Relaxed surfaces of Y2Ir3Al9 (Cmcm)

Miller indices refer to the conventional cell with roughly a = 12.9 Å, b = 7.5 Å, c = 9.4 Å. A slab's termination, or an adsorbate's site, needn't be the most stable one. Unless it was free, the lattice is the bulk crystal's, which may come from another functional.

A (110) slab (36 Al, 12 Ir and 8 Y atoms), relaxed in r2SCAN:
56
Lattice="7.5122 0 0 0 9.4374 0 0 0 27.7489" pbc="T T F"
Al 0.58 7.078 7.706
Al 0.316 2.359 8.167
Al 5.169 0.773 8.395
Al 5.169 3.946 8.395
Al 2.484 5.08 8.41
Y 5.087 7.078 8.403
Al 2.484 9.076 8.41
Ir 7.499 4.801 8.528
Ir 7.499 9.355 8.528
Al 3.408 2.359 9.746
Ir 3.808 0.021 10.592
Al 1.27 0.746 10.554
Al 1.27 3.973 10.554
Ir 3.808 4.698 10.592
Al 6.328 5.401 10.627
Y 1.401 7.078 10.6
Al 6.328 8.755 10.627
Y 6.234 2.359 10.782
Al 4.325 7.078 11.423
Ir 0.138 0.008 12.746
Y 2.645 2.359 12.713
Ir 0.138 4.711 12.746
Al 5.07 0.443 12.8
Al 5.07 4.276 12.8
Al 2.581 5.401 12.794
Al 6.69 7.078 12.835
Al 2.581 8.755 12.794
Al 7.117 2.359 13.612
Al 4.327 7.078 14.137
Al 4.754 2.359 14.914
Al 6.374 5.161 14.949
Al 6.374 8.995 14.949
Al 1.351 0.682 14.955
Al 1.351 4.037 14.955
Ir 3.794 4.726 15.003
Y 1.287 7.078 15.035
Ir 3.794 9.43 15.003
Al 7.119 2.359 16.326
Y 5.21 7.078 16.967
Al 5.116 0.682 17.122
Y 2.531 2.359 17.148
Al 5.116 4.037 17.122
Ir 0.124 4.739 17.156
Al 2.662 5.465 17.195
Al 2.662 8.691 17.195
Ir 0.124 9.417 17.156
Al 0.524 7.078 18.003
Ir 3.945 0.082 19.221
Ir 3.945 4.637 19.221
Al 1.448 0.362 19.338
Y 6.358 2.359 19.346
Al 1.448 4.357 19.338
Al 6.276 5.492 19.354
Al 6.276 8.664 19.354
Al 3.616 7.078 19.582
Al 3.352 2.359 20.043

A (310) slab (54 Al, 18 Ir and 12 Y atoms), relaxed in r2SCAN:
84
Lattice="9.4374 0 0 0 13.079 0 0 0 25.4301" pbc="T T F"
Y 2.359 0.305 7.745
Al 4.776 8.692 7.816
Al 9.38 8.692 7.816
Al 5.502 0.064 7.882
Al 8.654 0.064 7.882
Al 5.409 4.287 7.9
Al 8.747 4.287 7.9
Y 2.359 4.406 7.923
Al 7.078 10.96 8.167
Al 2.359 7.43 8.363
Al 2.359 10.208 8.432
Ir 0.106 2.122 8.879
Ir 4.613 2.122 8.879
Ir 0.093 6.482 8.931
Ir 4.626 6.482 8.931
Ir 4.737 10.924 8.947
Ir 9.419 10.924 8.947
Al 7.078 2.777 9.311
Al 7.078 5.782 9.287
Al 2.359 2.245 9.954
Y 7.078 8.668 10.083
Al 0.716 13.02 10.214
Al 4.002 13.02 10.214
Al 0.535 4.332 10.273
Al 4.183 4.332 10.273
Al 0.78 8.695 10.269
Al 3.939 8.695 10.269
Y 7.078 0.016 10.431
Al 5.129 2.147 11.414
Al 9.027 2.147 11.414
Y 2.359 6.452 11.428
Al 5.399 6.482 11.408
Al 8.757 6.482 11.408
Al 5.38 10.814 11.415
Al 8.776 10.814 11.415
Y 2.359 10.877 11.605
Al 7.078 4.268 11.711
Al 2.359 0.827 12.219
Al 2.359 3.545 12.308
Ir 0.003 8.61 12.658
Ir 4.716 8.61 12.658
Ir 0 13.012 12.715
Ir 4.719 13.012 12.715
Ir 4.722 4.334 12.772
Ir 9.434 4.334 12.772
Al 7.078 9.399 13.122
Al 7.078 12.118 13.211
Al 2.359 8.677 13.719
Y 7.078 2.067 13.825
Al 0.662 2.13 14.015
Al 4.057 2.13 14.015
Al 0.68 6.462 14.022
Al 4.039 6.462 14.022
Y 7.078 6.492 14.002
Al 0.41 10.797 14.016
Al 4.309 10.797 14.016
Y 2.359 12.928 14.999
Al 5.499 4.249 15.161
Al 8.658 4.249 15.161
Al 5.254 8.613 15.157
Al 8.902 8.613 15.157
Al 5.435 13.003 15.217
Al 8.721 13.003 15.217
Y 2.359 4.277 15.347
Al 7.078 10.699 15.476
Al 2.359 7.162 16.143
Al 2.359 10.167 16.12
Ir 0.019 2.02 16.483
Ir 4.7 2.02 16.483
Ir 4.811 6.462 16.499
Ir 9.345 6.462 16.499
Ir 4.824 10.823 16.551
Ir 9.332 10.823 16.551
Al 7.078 2.737 16.998
Al 7.078 5.514 17.067
Al 2.359 1.985 17.263
Y 7.078 8.539 17.508
Al 0.691 8.657 17.531
Al 4.028 8.657 17.531
Al 0.783 12.881 17.548
Al 3.936 12.881 17.548
Al 0.058 4.252 17.614
Al 4.661 4.252 17.614
Y 7.078 12.639 17.685

A (100) slab (36 Al, 12 Ir and 8 Y atoms), relaxed in r2SCAN:
56
Lattice="7.5706 0 0 0 9.4374 0 0 0 26.2537" pbc="T T F"
Al 2.5 0.734 7.684
Y 5.147 2.359 7.741
Al 2.5 3.985 7.684
Al 5.071 5.453 7.684
Y 2.424 7.078 7.741
Al 5.071 8.703 7.684
Ir 0 0 7.811
Ir 0 4.719 7.811
Al 0.435 2.359 8.48
Al 7.136 7.078 8.48
Ir 3.785 0 9.923
Al 6.292 0.428 9.887
Al 2.831 2.359 9.854
Al 6.292 4.291 9.887
Ir 3.785 4.719 9.923
Al 1.279 5.147 9.887
Al 4.74 7.078 9.854
Al 1.279 9.009 9.887
Al 0.432 2.359 11.255
Al 7.139 7.078 11.255
Y 5.051 2.359 11.948
Y 2.519 7.078 11.948
Ir 0 0 12.105
Al 2.511 0.712 12.059
Al 2.511 4.006 12.059
Ir 0 4.719 12.105
Al 5.06 5.431 12.059
Al 5.06 8.725 12.059
Ir 3.785 0 14.149
Ir 3.785 4.719 14.149
Al 6.296 0.712 14.195
Al 6.296 4.006 14.195
Al 1.275 5.431 14.195
Al 1.275 8.725 14.195
Y 1.266 2.359 14.306
Y 6.305 7.078 14.306
Al 4.217 2.359 14.999
Al 3.354 7.078 14.999
Ir 0 0 16.33
Ir 0 4.719 16.33
Al 2.507 0.428 16.367
Al 6.616 2.359 16.4
Al 2.507 4.291 16.367
Al 5.064 5.147 16.367
Al 0.955 7.078 16.4
Al 5.064 9.009 16.367
Al 4.22 2.359 17.774
Al 3.351 7.078 17.774
Ir 3.785 0 18.443
Ir 3.785 4.719 18.443
Y 1.361 2.359 18.513
Y 6.209 7.078 18.513
Al 6.285 0.734 18.569
Al 6.285 3.985 18.569
Al 1.285 5.453 18.569
Al 1.285 8.703 18.569
